Crystal record: InAu5Al (P4/mmm)

This crystal was built from MgAu5Al (P4/mmm; itself a constructed crystal) by replacing Mg by In.

Our DFT code relaxed the cell in r2SCAN, with our DFT code's soft PAW datasets, plane waves to 500 eV, Gaussian smearing of 0.1 eV. A copy was also relaxed with PBEsol (our DFT code).

Computing times, on virtual CPUs of a shared AMD EPYC server
Method | k-points | One run
r2SCAN (our DFT code) | 9×9×6 | 55 s on 1 CPU
PBEsol (our DFT code) | 9×9×6 | 35 s on 1 CPU
r2SCAN+SOC (our DFT code) | 9×9×6 | 1.8 min on 4 CPUs
OFR2 (VASP) | 9×9×6 | not given
HSE06 (our DFT code) | 7×7×5 | 47 s on 6 CPUs
One run is the wall time to compute the 7-atom cell from scratch, at fixed geometry with those k-points, plus any analysis of its bands, orbitals and charges, which differs between methods.

The resistivity is only the part that phonons cause in a perfect, ordered crystal, by the Boltzmann equation with harmonic phonons and no thermal expansion. In tests, half of 74 compounds measured 1.1 to 2 times r2SCAN's value, or 1.2 to 2.1 times PBEsol's, in part from their defects. A quarter measured more, carbides often several times as much, and a few about a third less than was computed. Spin-orbit coupling is left out, and can matter with Au: in tests with Ta, W, Re, Ir and Pt, leaving it out put the resistivity 4 to 36% low. The mean over directions is the inverse of the mean conductivity, and is near a polycrystal's value.

The crystal is tetragonal (P4/mmm). Its primitive cell in JSON:
{"lattice_angstrom": [[4.2985, 0.0, 0.0], [0.0, 4.2985, 0.0], [0.0, 0.0, 6.9663]], "species": ["In", "Al", "Au", "Au", "Au", "Au", "Au"], "fractional": [[0.0, 0.0, 0.0], [0.5, 0.5, 0.5], [0.5, 0.5, 0.0], [0.0, 0.5, 0.2905], [0.0, 0.5, 0.7095], [0.5, 0.0, 0.2905], [0.5, 0.0, 0.7095]]}

Method | Formation energy (eV/atom) | Volume per atom (Å³) | Resistivity from phonons at 300 K (mean over directions), in μΩ cm | Bulk modulus (GPa)
r2SCAN | −0.224 | 18.39 | 12.57 | n/a
PBEsol | −0.218 | 17.97 | 10.62 | 133

It has no band gap in r2SCAN. It has none in HSE06 either.

At 0 K, r2SCAN finds no imaginary vibration in a supercell of 126 atoms.